Relaxed structures: Pm-3m RbGeI3(110) on Fd-3m Si(100)

3 cells of RbGeI3(110) on 10 of Si(100), with [1-10] along [01-3]; the film is strained by +4.2% and −1.7% in the plane and −1.6% along its normal. The learned potential PET-MAD placed the film on the substrate, for up to three pairs of terminations. DFT then relaxed up to 6 Å on each side of the interface, with the rest of the substrate held and the rest of the film rigid, and the same atoms of each slab alone.

The interface (18 Ge, 20 H, 54 I, 18 Rb and 170 Si atoms), relaxed in r2SCAN+rVV10:
280
Lattice="3.8403 7.6806 0 -15.3612 7.6806 0 0 0 64" pbc="T T F"
H -1.917 1.659 7.68
H -9.598 5.5 7.68
H -5.758 5.5 7.68
H -1.917 5.5 7.68
H 1.923 5.5 7.68
H -13.438 9.34 7.68
H -9.598 9.34 7.68
H -5.758 9.34 7.68
H -1.917 9.34 7.68
H -9.598 13.18 7.68
H -5.766 3.691 8.83
H -1.926 3.69 8.83
H -13.447 7.531 8.83
H -9.606 7.531 8.83
H -5.766 7.531 8.83
H -1.926 7.531 8.83
H 1.915 7.531 8.83
H -13.447 11.371 8.83
H -9.606 11.371 8.83
H -5.766 11.371 8.83
Si -1.92 2.223 9.054
Si -9.601 6.063 9.054
Si -5.761 6.063 9.054
Si -1.92 6.063 9.054
Si 1.92 6.063 9.054
Si -13.441 9.904 9.054
Si -9.601 9.904 9.054
Si -5.761 9.904 9.054
Si -1.92 9.904 9.054
Si -9.601 13.744 9.054
Si -0.001 1.895 10.345
Si -7.682 5.736 10.345
Si -3.842 5.736 10.345
Si -0.001 5.736 10.345
Si -11.522 9.576 10.345
Si -7.682 9.576 10.345
Si -3.842 9.576 10.345
Si -0.001 9.576 10.345
Si -11.522 13.416 10.345
Si -7.682 13.416 10.345
Si -3.84 3.818 11.702
Si 0 3.818 11.702
Si -11.521 7.658 11.702
Si -7.68 7.658 11.702
Si -3.84 7.658 11.702
Si 0 7.658 11.702
Si -11.521 11.498 11.702
Si -7.68 11.498 11.702
Si -3.84 11.498 11.702
Si -11.521 15.339 11.702
Si -5.761 3.842 13.058
Si -1.921 3.842 13.058
Si 1.92 3.842 13.058
Si -13.441 7.683 13.058
Si -9.601 7.683 13.058
Si -5.761 7.683 13.058
Si -1.921 7.683 13.058
Si 1.92 7.683 13.058
Si -9.601 11.523 13.058
Si -5.761 11.523 13.058
Si -1.92 1.92 14.412
Si -9.601 5.76 14.412
Si -5.76 5.76 14.412
Si -1.92 5.76 14.412
Si 1.92 5.76 14.412
Si -13.441 9.601 14.412
Si -9.601 9.601 14.412
Si -5.76 9.601 14.412
Si -1.92 9.601 14.412
Si -9.601 13.441 14.412
Si -3.84 1.92 15.77
Si 0 1.92 15.77
Si -11.521 5.76 15.77
Si -7.681 5.76 15.77
Si -3.84 5.76 15.77
Si 0 5.76 15.77
Si -11.521 9.601 15.77
Si -7.681 9.601 15.77
Si -3.84 9.601 15.77
Si -11.521 13.441 15.77
Si 0 0 17.128
Si -7.681 3.84 17.128
Si -3.84 3.84 17.128
Si 0 3.84 17.128
Si -11.521 7.681 17.128
Si -7.681 7.681 17.128
Si -3.84 7.681 17.128
Si 0 7.681 17.128
Si -11.521 11.521 17.128
Si -7.681 11.521 17.128
Si -5.76 3.84 18.486
Si -1.92 3.84 18.486
Si 1.92 3.84 18.486
Si -13.441 7.681 18.486
Si -9.601 7.681 18.486
Si -5.76 7.681 18.486
Si -1.92 7.681 18.486
Si 1.92 7.681 18.486
Si -9.601 11.521 18.486
Si -5.76 11.521 18.486
Si -1.92 1.92 19.843
Si -9.601 5.76 19.843
Si -5.76 5.76 19.843
Si -1.92 5.76 19.843
Si 1.92 5.76 19.843
Si -13.441 9.601 19.843
Si -9.601 9.601 19.843
Si -5.76 9.601 19.843
Si -1.92 9.601 19.843
Si -9.601 13.441 19.843
Si -3.84 1.92 21.201
Si 0 1.92 21.201
Si -11.521 5.76 21.201
Si -7.681 5.76 21.201
Si -3.84 5.76 21.201
Si 0 5.76 21.201
Si -11.521 9.601 21.201
Si -7.681 9.601 21.201
Si -3.84 9.601 21.201
Si -11.521 13.441 21.201
Si 0 0 22.559
Si -7.681 3.84 22.559
Si -3.84 3.84 22.559
Si 0 3.84 22.559
Si -11.521 7.681 22.559
Si -7.681 7.681 22.559
Si -3.84 7.681 22.559
Si 0 7.681 22.559
Si -11.521 11.521 22.559
Si -7.681 11.521 22.559
Si -5.76 3.84 23.917
Si -1.92 3.84 23.917
Si 1.92 3.84 23.917
Si -13.441 7.681 23.917
Si -9.601 7.681 23.917
Si -5.76 7.681 23.917
Si -1.92 7.681 23.917
Si 1.92 7.681 23.917
Si -9.601 11.521 23.917
Si -5.76 11.521 23.917
Si -1.92 1.92 25.274
Si -9.601 5.76 25.274
Si -5.76 5.76 25.274
Si -1.92 5.76 25.274
Si 1.92 5.76 25.274
Si -13.441 9.601 25.274
Si -9.601 9.601 25.274
Si -5.76 9.601 25.274
Si -1.92 9.601 25.274
Si -9.601 13.441 25.274
Si 0 1.973 26.629
Si -7.679 5.707 26.579
Si -11.524 5.84 26.638
Si 0.008 5.82 26.645
Si -11.52 9.515 26.646
Si -3.852 9.561 26.602
Si -7.676 9.694 26.629
Si -11.517 13.386 26.646
Si -3.842 5.712 26.655
Si -0.004 9.571 26.668
Si -7.667 7.681 27.802
Si -15.345 7.689 27.917
Si -3.833 11.464 27.942
Si -3.859 3.785 28.048
Si -0.017 3.928 28
Si -3.84 7.656 27.968
Si -11.491 11.399 27.999
Si -7.68 11.665 28.022
Si 0.001 7.686 28.113
Si -11.508 7.668 28.154
Si -5.827 7.606 29.222
Si -9.413 7.619 29.329
Si -5.708 11.673 29.34
Si -5.83 3.764 29.376
Si -1.918 3.82 29.402
Si -13.548 7.6 29.43
Si -2 7.713 29.408
Si 2.011 7.773 29.425
Si -13.438 11.477 29.356
Si -9.604 11.583 29.423
Si -12.45 13.439 30.171
Si -6.294 9.627 30.313
Si -8.751 9.6 30.424
Si -14.21 9.579 30.549
Si -6.216 5.732 30.627
Si -8.73 5.812 30.734
Si -2.378 5.752 30.673
Si -1.27 1.976 30.774
Si -10.216 13.41 30.832
Si -1.797 9.58 30.862
I -4.201 9.638 32.063
I -0.291 5.687 32.178
Ge -4.312 6.093 32.3
Ge -10.15 6.318 32.72
I -9.431 9.261 32.844
I -13.415 9.445 32.954
Ge -1.244 2.575 33.297
I -3.854 3.657 33.627
I -8.28 5.635 34.401
I 1.992 7.934 34.685
Rb -11.601 12.312 34.703
Rb -1.806 7.529 34.811
Rb -6.476 10.031 34.982
I 0.16 4.312 36.25
I -8.351 13.048 36.188
I -5.028 6.84 36.335
I -10.259 9.253 36.426
I -2.998 10.526 36.403
Rb -3.428 3.575 38.387
Rb -8.548 6.135 38.387
Ge 1.053 6.135 38.387
I -1.507 7.415 38.387
Rb -13.668 8.695 38.387
Ge -4.068 8.695 38.387
I -6.628 9.976 38.387
Ge -9.188 11.256 38.387
I -11.748 12.536 38.387
I 0.093 4.215 40.415
I -5.028 6.775 40.415
I 2.013 8.055 40.415
I -10.148 9.335 40.415
I -3.108 10.616 40.415
I -8.228 13.176 40.415
Ge -0.867 2.295 42.443
I -3.428 3.575 42.443
Ge -5.988 4.855 42.443
I -8.548 6.135 42.443
Ge -11.108 7.415 42.443
Rb -1.507 7.415 42.443
I -13.668 8.695 42.443
Rb -6.628 9.976 42.443
Rb -11.748 12.536 42.443
I 0.093 4.215 44.47
I -5.028 6.775 44.47
I 2.013 8.055 44.47
I -10.148 9.335 44.47
I -3.108 10.616 44.47
I -8.228 13.176 44.47
Rb -3.428 3.575 46.498
Rb -8.548 6.135 46.498
Ge 1.053 6.135 46.498
I -1.507 7.415 46.498
Rb -13.668 8.695 46.498
Ge -4.068 8.695 46.498
I -6.628 9.976 46.498
Ge -9.188 11.256 46.498
I -11.748 12.536 46.498
I 0.093 4.215 48.526
I -5.028 6.775 48.526
I 2.013 8.055 48.526
I -10.148 9.335 48.526
I -3.108 10.616 48.526
I -8.228 13.176 48.526
Ge -0.867 2.295 50.553
I -3.428 3.575 50.553
Ge -5.988 4.855 50.553
I -8.548 6.135 50.553
Ge -11.108 7.415 50.553
Rb -1.507 7.415 50.553
I -13.668 8.695 50.553
Rb -6.628 9.976 50.553
Rb -11.748 12.536 50.553
I 1.862 7.749 52.395
I -3.258 10.309 52.395
I -8.378 12.869 52.395
I -0.025 3.98 52.764
I -5.145 6.54 52.764
I -10.265 9.1 52.764
Rb -3.482 3.457 54.222
Rb -8.602 6.017 54.222
Rb -13.722 8.578 54.222
Ge 1.344 6.717 54.92
I -1.472 7.5 54.879
Ge -3.776 9.277 54.92
I -6.592 10.06 54.879
Ge -8.897 11.837 54.92
I -11.713 12.62 54.879
I -1.451 1.112 56.327
I -6.572 3.673 56.327
I -11.692 6.233 56.327

The strained slab of Pm-3m RbGeI3(110) alone (18 Ge, 54 I and 18 Rb atoms), relaxed in r2SCAN+rVV10:
90
Lattice="3.8403 7.6806 0 -15.3612 7.6806 0 0 0 38.4" pbc="T T F"
I 0.445 4.938 7.337
I -4.719 7.511 7.335
I -9.833 10.043 7.334
Ge -0.602 2.909 8.77
I -3.312 3.682 8.789
Ge -5.735 5.465 8.772
I -8.457 6.203 8.815
Ge -10.859 8.011 8.782
I -13.577 8.764 8.824
Rb -1.597 7.256 9.439
Rb -6.715 9.837 9.447
Rb -11.813 12.402 9.446
I 1.9 7.809 10.914
I -3.211 10.36 10.914
I -8.331 12.928 10.917
I -0.031 3.927 11.274
I -5.156 6.487 11.274
I -10.27 9.045 11.275
Rb -3.404 3.586 13.127
Rb -8.524 6.146 13.127
Ge 1.076 6.146 13.127
I -1.484 7.426 13.127
Rb -13.645 8.706 13.127
Ge -4.044 8.706 13.127
I -6.604 9.986 13.127
Ge -9.165 11.266 13.127
I -11.725 12.546 13.127
I 0.116 4.226 15.155
I -5.004 6.786 15.155
I 2.036 8.066 15.155
I -10.125 9.346 15.155
I -3.084 10.626 15.155
I -8.204 13.186 15.155
Ge -0.844 2.306 17.183
I -3.404 3.586 17.183
Ge -5.964 4.866 17.183
I -8.524 6.146 17.183
Ge -11.085 7.426 17.183
Rb -1.484 7.426 17.183
I -13.645 8.706 17.183
Rb -6.604 9.986 17.183
Rb -11.725 12.546 17.183
I 0.116 4.226 19.21
I -5.004 6.786 19.21
I 2.036 8.066 19.21
I -10.125 9.346 19.21
I -3.084 10.626 19.21
I -8.204 13.186 19.21
Rb -3.404 3.586 21.238
Rb -8.524 6.146 21.238
Ge 1.076 6.146 21.238
I -1.484 7.426 21.238
Rb -13.645 8.706 21.238
Ge -4.044 8.706 21.238
I -6.604 9.986 21.238
Ge -9.165 11.266 21.238
I -11.725 12.546 21.238
I 0.116 4.226 23.266
I -5.004 6.786 23.266
I 2.036 8.066 23.266
I -10.125 9.346 23.266
I -3.084 10.626 23.266
I -8.204 13.186 23.266
Ge -0.844 2.306 25.293
I -3.404 3.586 25.293
Ge -5.964 4.866 25.293
I -8.524 6.146 25.293
Ge -11.085 7.426 25.293
Rb -1.484 7.426 25.293
I -13.645 8.706 25.293
Rb -6.604 9.986 25.293
Rb -11.725 12.546 25.293
I 1.886 7.76 27.135
I -3.235 10.32 27.135
I -8.355 12.88 27.135
I -0.001 3.99 27.504
I -5.122 6.551 27.504
I -10.242 9.111 27.504
Rb -3.458 3.468 28.962
Rb -8.579 6.028 28.962
Rb -13.699 8.588 28.962
I -1.448 7.511 29.619
I -6.569 10.071 29.619
I -11.689 12.631 29.619
Ge 1.368 6.727 29.66
Ge -3.753 9.288 29.66
Ge -8.873 11.848 29.66
I -1.428 1.123 31.067
I -6.548 3.683 31.067
I -11.669 6.244 31.067
